Relaxed surfaces of RbAl6Si2F27 (C2)

Miller indices refer to the conventional cell with roughly a = 8.7 Å, b = 4.9 Å, c = 20.4 Å, beta = 107.7°. A slab's termination, or an adsorbate's site, needn't be the most stable one. Unless it was free, the lattice is the bulk crystal's, which may come from another functional.

A (31-3) slab (30 Al, 135 F, 5 Rb and 10 Si atoms), relaxed in r2SCAN with the first 83 atoms held:
180
Lattice="8.4771 0 0 -1.5404 19.3897 0 0 0 30.1006" pbc="T T F"
F 0.791 15.785 12.232
F 4.87 5.699 12.264
Al 3.189 6.342 12.329
F 4.77 15.387 12.322
F 1.508 6.981 12.394
Al 0.332 8.336 12.539
F -0.046 1.037 12.711
F 7.633 9.691 12.687
Al 5.951 10.329 12.75
F 4.27 10.968 12.813
F 4.496 1.368 12.909
Al 3.093 12.322 12.961
F 1.915 13.673 13.106
F 2.671 4.856 13.199
F 7.153 5.212 13.239
Al 0.245 14.319 13.172
F 6.988 14.916 13.252
Si 5.898 16.342 13.34
F 0.747 3.217 13.426
F 4.775 17.504 13.509
F 5.245 3.547 13.551
F 5.432 8.838 13.617
F 1.452 9.198 13.656
Rb 0.636 18.889 13.684
F 3.55 7.145 13.901
F -0.431 7.502 13.94
F -0.283 12.83 14.041
F 4.203 13.182 14.089
F 6.311 11.13 14.322
F 6.389 1.598 14.396
Si 4.826 2.001 14.366
F 2.328 11.489 14.36
F 6.949 17.033 14.365
F 3.161 2.695 14.453
F 2.412 16.593 14.462
Al 1.912 4.017 14.589
F 0.73 5.371 14.743
F 5.128 15.456 14.712
Al 7.526 6.013 14.808
F 0.629 15.058 14.801
F 5.845 6.652 14.874
Al 4.669 8.007 15.019
F 4.29 0.708 15.191
F 3.493 9.362 15.167
Al 1.811 10 15.229
F 0.13 10.639 15.293
F 0.356 1.039 15.389
Al 7.43 11.993 15.441
F 6.252 13.344 15.586
F 7.008 4.527 15.679
F 3.013 4.883 15.718
Al 4.582 13.99 15.651
F 2.848 14.587 15.732
Si 1.758 16.014 15.82
F 5.084 2.888 15.906
F 1.104 3.218 16.03
F 0.635 17.175 15.989
F 1.292 8.509 16.097
F 5.789 8.869 16.136
Rb 4.973 18.56 16.164
F 7.887 6.816 16.381
F 3.906 7.173 16.419
F 4.054 12.501 16.521
F 0.063 12.853 16.569
Si 0.686 1.672 16.846
F 2.171 10.802 16.802
F 6.665 11.16 16.84
F 2.809 16.704 16.845
F 2.249 1.269 16.875
F 7.498 2.366 16.933
F 6.749 16.264 16.942
Al 6.249 3.688 17.068
F 5.067 5.042 17.223
F 0.988 15.127 17.191
Al 3.386 5.684 17.288
F 4.966 14.729 17.281
F 1.705 6.324 17.353
Al 0.529 7.678 17.498
F -0.647 9.034 17.646
F 0.15 0.379 17.67
Al 6.148 9.671 17.709
F 4.467 10.31 17.773
F 4.693 0.71 17.869
F 4.049 2.267 7.842
F 1.206 4.315 8.196
F 7.59 7.556 8.557
F 3.98 8.438 8.571
Rb 2.097 0.372 8.672
F 4.764 4.378 8.841
F 6.843 12.344 8.935
F 1.881 11.537 8.976
F 6.185 2.431 9.135
Si 4.616 2.818 9.264
F 2.211 17.29 9.357
F 4.808 15.915 9.649
Al 1.702 4.615 9.738
F 2.872 3.273 9.755
F 0.533 5.995 9.928
Al 7.339 6.675 9.923
F 0.462 15.686 9.861
F 4.251 1.384 10.036
F 5.636 7.275 10.093
Al 4.462 8.629 10.127
F 0.121 1.685 10.399
F 3.3 10.007 10.39
Al 1.632 10.682 10.357
F -0.071 11.244 10.531
Al 7.221 12.617 10.511
F 5.978 13.919 10.636
F 2.645 15.115 10.649
F 6.808 5.156 10.669
F 2.83 5.596 10.717
Al 4.381 14.735 10.738
Si 1.491 16.628 10.664
Rb 4.685 18.963 10.783
F 0.44 17.875 10.922
F 4.953 3.432 11.041
F 0.836 3.861 11.124
F 1.081 9.135 11.08
F 5.622 9.563 11.126
F 7.681 7.518 11.451
F 3.656 7.839 11.489
F 3.83 13.149 11.519
F -0.159 13.519 11.583
F 2.596 17.247 11.717
F 2.021 1.898 11.895
Si 0.458 2.311 11.867
F 1.954 11.487 11.899
F 6.403 11.81 11.879
F 7.301 3 11.997
F 6.547 16.926 11.984
Al 6.042 4.316 12.074
Al 3.269 11.661 17.867
F 2.078 12.982 18.081
Al 0.419 13.713 18.084
F 2.92 4.198 18.219
F 7.34 4.639 18.244
F 7.146 14.226 18.209
Si 6.103 15.744 18.298
F 0.86 2.633 18.376
F 5.506 2.829 18.424
F 4.945 16.831 18.495
F 5.665 8.147 18.555
F 1.683 8.546 18.642
Rb 0.874 18.306 18.621
F 3.626 6.653 18.812
F -0.165 6.852 18.92
F -0.083 12.22 19.097
F 4.36 12.495 19.056
F 6.805 0.837 19.288
Si 5.252 1.113 19.347
F -1.29 16.352 19.325
Al 2.238 3.087 19.366
F 6.505 10.468 19.353
F 2.511 10.844 19.361
F 2.936 1.584 19.457
F 0.783 14.529 19.621
F 5.515 5.461 19.658
Al 7.254 5.674 19.743
F 5.369 14.849 19.731
Al 4.878 7.135 20.034
Al 2.411 9.236 20.045
F 3.174 19.143 20.04
F 4.066 8.914 20.147
F 2.992 14.44 20.214
Al 7.395 11.57 20.33
Al 4.588 13.489 20.463
F 5.049 2.086 20.585
F 6.585 7.214 20.619
F 2.032 3.907 20.744
F 6.272 12.798 20.702
F 8.027 4.814 20.884
F 1.233 16.452 20.874
Si 1.718 14.989 21.183
F 1.452 9.078 21.331
F 3.994 6.832 21.402
F -0.332 10.995 21.633
F 4.007 12.787 21.823
F 0.783 13.922 21.864
F 2.708 15.296 22.382

A (011) slab (30 Al, 135 F, 5 Rb and 10 Si atoms), relaxed in r2SCAN with the first 67 atoms held:
180
Lattice="8.7673 0 0 -2.9788 19.8207 0 0 0 28.3491" pbc="T T F"
F 8.009 2.364 12.038
F 0.034 4.787 12.082
F 1.737 18.564 12.101
F 5.402 1.032 12.202
F 3.874 3.055 12.211
Al 4.324 7.809 12.385
F 4.77 12.513 12.598
F 3.242 14.381 12.641
F -0.148 10.828 12.702
F 0.603 13.246 12.664
F -0.831 15.173 12.681
Si 3.072 19.255 12.71
Al 7.185 9.752 12.875
F 6.485 4.197 12.95
F 4.96 6.246 13.013
F 1.553 2.468 13.092
F 2.351 4.895 13.125
F 5.754 8.672 13.06
F 0.829 6.947 13.19
Al 0.123 1.388 13.255
Al 1.282 11.701 13.357
F 3.641 17.881 13.363
F 7.391 0.359 13.467
F 5.456 14.578 13.592
F -0.433 18.597 13.702
Al 2.987 3.333 13.754
Si 4.121 13.681 13.801
F 3.437 8.083 13.927
F 1.915 10.137 13.993
F 2.781 12.508 14.03
F 7.278 6.356 14.056
F -0.697 8.781 14.104
Rb 1.405 16.253 14.108
Al 5.848 5.276 14.242
F 6.547 10.828 14.168
F 2.207 19.586 14.259
F 3.626 1.774 14.383
F 4.418 4.197 14.427
F -2.647 17.973 14.446
F 1.018 0.442 14.548
F 8.257 2.465 14.557
Al -0.059 7.219 14.731
F 0.387 11.923 14.943
F 4.236 10.238 15.047
F 4.986 12.656 15.009
F -1.141 13.791 14.986
F 3.553 14.582 15.027
Si -1.311 18.665 15.055
Al 2.801 9.162 15.221
F 2.102 3.607 15.296
F 5.936 1.877 15.437
F 0.576 5.655 15.359
F 1.371 8.082 15.405
F 6.735 4.305 15.47
F 5.212 6.357 15.535
Al 4.506 0.798 15.601
Al 5.666 11.111 15.702
F -0.743 17.29 15.708
F 0.029 19.589 15.812
F 1.073 13.988 15.937
F 3.951 18.007 16.047
Al 7.371 2.743 16.099
Si -0.263 13.091 16.146
F -0.947 7.493 16.272
F 6.298 9.547 16.339
F 3.687 8.191 16.449
F -1.603 11.918 16.375
F 6.394 10.483 7.08
F 1.71 13.536 7.377
F 8.297 1.892 7.594
F 3.149 5.53 7.805
F -0.175 12.018 7.962
F 6.029 5.742 8.159
F 4.916 14.524 8.195
F 1.653 3.628 8.334
Al -1.531 11.031 8.344
F 2.814 15.661 8.443
F 0.654 8.336 8.472
Al 1.301 12.736 8.744
Al 0.324 2.675 8.766
F 2.475 0.139 8.948
Al 3.088 4.597 9.145
F 1.959 11.241 9.208
F 3.545 9.214 9.336
Si 3.87 14.821 9.326
Rb 1.831 18.153 9.261
F 7.163 7.622 9.422
F 6.384 12.116 9.382
F -0.869 10.044 9.538
F 3.685 3.019 9.621
F 5.112 0.919 9.679
Al 5.87 6.433 9.65
F 2.775 13.626 9.657
F 8.173 3.689 9.798
F -2.642 19.228 9.8
F 0.996 1.706 10.026
F 4.399 5.412 10.025
Al -0.051 8.39 9.982
F 0.332 13.106 10.181
F -1.141 15.017 10.281
Si 1.7 0.054 10.369
F 4.205 11.447 10.384
F 4.062 16.021 10.356
F 2.011 4.837 10.523
Al 2.843 10.201 10.493
F 4.95 13.888 10.459
F 0.548 6.831 10.669
F 5.952 3.092 10.76
F 6.802 5.507 10.821
F 5.172 7.578 10.821
F 1.318 9.291 10.769
Al 4.541 1.97 10.87
F -0.634 18.483 10.888
Al 5.606 12.291 11.031
F 2.961 0.983 11.141
F 1.079 15.136 11.218
F 3.946 19.157 11.344
Al 7.359 3.935 11.438
Si -0.281 14.282 11.449
F -0.949 8.679 11.591
F 6.313 10.764 11.629
F -1.595 13.113 11.632
F 2.884 6.946 11.718
F 2.139 11.415 11.79
Al 1.452 5.9 11.894
F 3.68 9.396 11.867
Rb 5.996 17.021 11.912
F 0.828 0.296 11.967
F 2.901 5.718 16.276
Rb 5.794 15.711 16.269
Al 1.5 4.68 16.579
F 2.015 10.15 16.565
F -2.137 19.003 16.601
F 8.016 1.204 16.679
F 0.055 3.634 16.75
F 1.849 17.19 16.825
F 2.396 19.625 16.827
F 3.952 1.861 16.944
Al 4.216 6.643 17.118
F 4.911 11.389 17.22
F 0.579 12.035 17.3
F -0.823 14.002 17.392
Si 3.133 18.04 17.459
F 4.973 5.073 17.593
F 1.631 1.336 17.657
F 6.631 3.037 17.717
F 5.613 7.624 17.714
F 0.908 5.867 17.822
Al 0.15 0.324 17.911
F 2.299 3.747 17.913
Al -0.405 6.982 17.932
F 0.796 8.387 17.921
Al 0.877 10.232 17.913
F 3.874 16.658 18.04
Al 6.342 9.187 18.121
F -0.883 10.169 18.068
F 4.555 18.994 18.089
F 7.299 5.588 18.192
F 4.839 13.931 18.331
Al 3.064 2.232 18.413
F 3.376 6.734 18.572
Rb 1.774 14.924 18.574
Al 5.925 4.247 18.764
F 2.376 18.355 18.851
F 4.487 3.168 19.04
F 7.475 7.996 19.018
F -1.812 19.025 19.221
F 8.486 1.148 19.325
F 1.557 10.649 19.338
F 6.579 12.301 19.331
F 5.464 9.803 19.351
Si 5.211 13 19.554
F 2.994 1.258 19.745
F 3.979 12.112 19.866
F 6.367 4.478 20.319
F 5.398 13.984 20.762
Si -2.137 19.143 20.815
F 5.168 18.649 20.994
F -1.165 18.057 21.378
F 1.112 0.653 21.548

A (11-3) slab (18 Al, 81 F, 3 Rb and 6 Si atoms), relaxed in r2SCAN with the first 41 atoms held:
108
Lattice="5.0066 0 0 2.0653 21.6254 0 0 0 27.245" pbc="T T F"
F 5.102 12.553 11.736
F 3.686 20.037 11.714
Al 3.879 4.394 11.819
F 1.131 10.389 11.846
F 4.873 17.785 11.766
F 3.957 2.645 12.238
F 2.239 18.004 12.177
F 0.075 0.352 12.318
Al 1.22 8.637 12.345
F 2.579 0.555 12.71
F 2.413 4.589 12.844
F 1.291 6.885 12.77
Al 3.771 18.696 12.9
F 4.918 4.79 13.237
F 3.587 10.898 13.248
F 3.015 15.339 13.198
Al 4.045 1.306 13.438
F 4.725 8.775 13.392
F 5.227 19.444 13.647
F 5.376 15.576 13.663
F 2.312 8.963 13.777
Al 1.377 5.542 13.967
F 2.735 19.646 14.03
F 0.505 2.058 14.165
Rb 1.512 12.85 14.207
F 3.838 17.367 14.163
Si 3.731 9.832 14.452
Si 3.981 15.602 14.475
F 3.01 2.261 14.56
F 6.197 21.592 14.636
F 2.841 6.287 14.706
F 4.01 14.045 14.935
F 5.346 6.494 15.086
F 5.104 10.433 15.073
Al 6.275 19.843 15.056
F 1.462 4.202 15.164
F 2.765 10.612 15.5
F 2.536 15.844 15.531
F 6.355 18.097 15.479
Al 1.543 2.454 15.584
F 3.801 8.448 15.611
F 1.45 6.711 6.78
F 3.989 0.233 7.519
F 3.174 11.323 7.797
Al 1.166 6.091 8.25
F 1.311 4.411 8.375
F 2.573 2.119 8.813
F 4.668 6.613 8.91
Al 4.007 0.848 9.029
F 4.984 2.368 9.041
F 3.461 8.883 9.003
Al 2.957 10.587 9.224
F 5.132 12.384 9.335
F 5.33 17.528 9.35
F 2.228 6.736 9.433
F 1.251 10.208 9.468
Al 1.437 3.102 9.767
F 2.72 17.773 9.791
F 0.426 0.094 9.852
F 2.947 0.147 10.228
Al 3.702 7.509 10.21
Rb 3.893 15.368 10.327
F 2.826 4.081 10.373
F 2.226 12.016 10.426
F 4.161 10.615 10.544
Si 5.618 11.544 10.616
Si 6.322 17.819 10.607
F 6.162 19.432 10.602
F 5.326 4.256 10.689
F 5.19 8.218 10.878
F 6.397 16.163 10.951
F 1.464 2.002 11.104
Al 1.514 0.136 11.335
F 3.808 6.171 11.326
F 2.654 8.476 11.273
F 1.675 0.596 15.791
F 4.867 16.089 15.922
Al 3.88 6.526 16.134
F 4.875 20.047 16.209
F 3.931 4.791 16.282
F 5.078 2.416 16.538
F 2.287 20.252 16.514
Al 6.434 16.7 16.658
F 2.629 2.811 16.921
F 6.098 13.003 17.08
Al 3.725 21.089 17.121
F 2.402 6.732 17.173
F 2.909 17.487 17.394
F 4.608 6.957 17.687
Al 4.195 3.557 17.763
F 6.464 15.42 17.772
F 5.48 17.732 17.859
F 0.635 4.394 18.015
F 1.76 0.502 18.365
F 3.261 13.686 18.359
F 3.807 19.694 18.445
Si 1.796 13.159 18.478
Al 3.973 18.028 18.62
F 3.268 5.096 18.685
F 3.019 8.437 18.708
Si 3.092 6.741 18.852
F 1.968 11.65 18.949
F 4.01 2.497 19.026
F 1.669 6.677 19.581
Rb 5.535 9.111 19.587
F 5.938 13.779 19.614
F 4.065 6.862 20.134
F 3.751 17.356 20.075

A (20-3) slab (18 Al, 81 F, 3 Rb and 6 Si atoms), relaxed in r2SCAN with the first 61 atoms held:
108
Lattice="4.8371 0 0 -2.4186 20.5831 0 0 0 30.9963" pbc="T T F"
F 0.015 1.62 12.341
F 1.559 5.823 12.343
F 1.925 15.552 12.357
Al -1.921 17.051 12.463
F -0.93 18.548 12.573
F 3.358 11.796 12.745
F 3.824 5.208 12.911
Si 2.855 6.507 13.022
F 1.973 8.071 13.118
F 1.488 17.972 13.06
Al 0.489 19.469 13.164
F 1.858 0.371 13.323
F 0.052 14.212 13.451
F -0.56 7.469 13.58
Al 0.489 8.954 13.739
F 1.488 10.452 13.843
F 1.973 20.352 13.784
Si 0.436 1.333 13.881
F 1.405 2.632 13.992
F -1.479 16.627 14.158
F -0.93 9.875 14.329
Al 2.916 11.372 14.44
F 1.925 12.871 14.546
F 3.978 2.017 14.56
F 2.433 6.22 14.562
F 0.067 19.041 14.859
F -0.493 12.288 15.037
Al 0.497 13.788 15.145
F 1.487 15.288 15.251
F 0.945 0.802 15.519
Rb 0.106 4.704 15.498
F 0.945 8.606 15.477
F -0.932 14.703 15.745
Al 2.915 16.203 15.851
F 1.926 17.703 15.96
F 2.485 10.95 16.137
F 2.433 3.188 16.434
F -0.86 7.391 16.436
F -0.494 17.12 16.45
Al 0.497 18.619 16.557
F 1.488 20.116 16.667
F 0.94 13.364 16.839
F 1.405 6.776 17.004
Si 0.436 8.075 17.115
F -0.445 9.639 17.212
F -0.931 19.539 17.154
Al 0.489 0.454 17.257
F 4.277 1.939 17.416
F 2.471 15.779 17.545
F 1.858 9.037 17.674
Al 2.907 10.522 17.833
F 1.973 1.337 17.878
F -0.931 12.019 17.936
Si 2.855 2.901 17.974
F 3.824 4.2 18.085
F 0.94 18.195 18.251
F 1.488 11.443 18.423
Al 0.497 12.94 18.533
F -0.494 14.439 18.64
F 1.559 3.585 18.653
F 0.015 7.788 18.655
F 0.3 5.075 7.483
F 2.471 7.765 8.018
F 1.693 3.801 8.952
Si 0.625 5.01 9.012
F -0.423 6.475 9.213
Al 2.966 7.481 9.582
F -0.758 8.986 9.598
F 1.791 5.997 9.684
F -0.35 4.29 10.038
F 0.996 14.916 10.111
F 1.631 8.606 10.25
Al 0.455 9.879 10.432
F 1.82 11.042 10.401
F -0.614 11.347 10.36
F -1.033 13.731 11.074
Al 2.888 12.287 11.175
Rb 2.552 2.599 11.449
F 3.347 7.149 11.363
F 0.878 19.902 11.551
F 1.412 13.047 11.697
Al 0.477 14.682 11.698
F -0.608 16.175 11.686
F 0.064 9.507 12.057
F 0.021 0.095 18.915
F 1.827 13.773 19.246
F -0.932 16.896 19.294
F 3.298 10.031 19.419
Al 2.941 15.39 19.418
F 3.335 2.29 19.576
F 1.474 16.282 19.848
F -0.44 19.375 19.941
Rb 2.57 7.192 20.06
Al 0.481 17.754 20.058
F 2.025 18.727 20.549
Al -1.878 20.188 20.503
F 1.6 0.971 20.908
F -1.418 14.823 20.91
F -0.195 5.296 20.96
F 4.091 0.494 21.331
F 1.916 3.56 21.285
Al 3.043 1.972 21.423
F -0.312 3.044 21.586
F -0.019 17.604 21.639
Si 0.697 4.442 21.987
F 1.75 5.668 22.217
F 2.676 1.921 23.037
F 0.259 4.304 23.482

A (10-2) slab (18 Al, 81 F, 3 Rb and 6 Si atoms), relaxed in r2SCAN with the first 40 atoms held:
108
Lattice="4.8371 0 0 0 22.5262 0 0 0 28.1349" pbc="T T F"
F 0.94 15.617 11.942
Rb 0.106 6.857 12.197
F 2.471 18.12 12.197
F 0.94 20.624 12.453
F 3.978 9.67 12.632
F 2.485 0.599 12.704
F 0.945 3.024 12.927
F 4.392 12.021 12.986
Si 0.436 10.466 13.175
F 1.405 9.169 13.302
F 3.906 14.494 13.265
F 2.433 5.537 13.393
Al 2.907 13.002 13.436
F 1.858 11.514 13.549
F 4.343 17.001 13.517
Al 0.497 15.507 13.685
F 1.488 14.015 13.849
F 3.906 19.506 13.771
Al 2.915 18.012 13.94
F 4.345 22.01 14.029
F 1.926 16.517 14.106
Al 0.497 20.515 14.195
F 3.907 1.985 14.286
Al 2.916 0.493 14.45
F 1.487 19.021 14.364
F 4.277 4.487 14.586
F 1.925 21.526 14.617
Al 0.489 2.998 14.699
F 0.015 10.464 14.742
F 3.824 6.832 14.833
F 1.488 1.506 14.869
Si 2.855 5.534 14.96
F 1.973 3.979 15.149
F 3.363 12.976 15.208
F 0.067 15.402 15.431
F 1.559 6.33 15.503
F 3.358 17.902 15.682
Rb 2.524 9.143 15.938
F 0.052 20.406 15.938
F 3.358 0.384 16.193
F 2.624 8.118 7.906
F 0.266 10.429 8.029
Rb 2.623 3.851 8.537
F 4.809 15.521 8.543
F 3.451 18.429 8.761
F 3.193 1.084 9.237
F 4.099 6.912 9.29
Si 3.119 8.235 9.396
F 1.703 12.223 9.391
F 0.122 3.164 9.592
F 2.178 9.69 9.584
Al 0.658 10.788 9.606
F 2.048 14.67 9.78
F 4.033 11.814 9.897
F 4.381 9.105 10.007
F 1.476 17.184 10.008
Al 2.981 13.258 10.105
Al 0.483 15.712 10.126
F 1.789 19.711 10.172
Al 2.927 18.15 10.324
F 4.429 14.112 10.528
F 1.446 22.167 10.491
F 2.25 7.569 10.569
F 3.91 16.701 10.696
Al 0.505 20.657 10.797
Al 2.887 0.688 10.856
F 1.828 2.203 10.934
F 4.248 19.327 10.927
F 3.925 21.749 10.915
F 1.382 4.526 11.059
Si 0.439 3.194 11.218
F 4.388 1.703 11.45
F 0.919 10.727 11.444
F 3.967 4.038 11.657
F 2.436 13.004 11.72
F 1.562 11.899 16.346
F 0.059 2.736 16.438
F 3.349 5.233 16.67
F 1.946 14.258 16.658
F 3.782 11.394 17.039
Si 2.827 12.708 16.97
F 1.42 16.809 17.019
F 4.22 13.752 17.272
Al 0.485 15.167 17.263
Al 2.886 17.68 17.307
F 1.861 19.164 17.339
F 1.435 21.776 17.373
F 4.727 8.27 17.581
F 3.819 16.289 17.65
Al 2.858 0.117 17.838
Al 0.46 20.177 17.791
F 1.866 3.672 17.876
F 4.182 18.773 17.952
Al 0.497 2.602 18.112
F 1.435 6.191 18.21
F 3.821 21.294 18.193
F 4.126 1.302 18.423
F 1.719 1.359 18.486
Al 2.913 5.053 18.534
F 2.383 12.748 18.499
F 4.31 3.823 18.739
F 1.994 8.408 18.692
F 4.034 6.383 18.796
Si 0.64 7.559 18.778
F 0.923 15.219 18.869
F 0.984 20.37 19.373
F 2.352 4.768 20.077
F 0.329 7.759 20.291
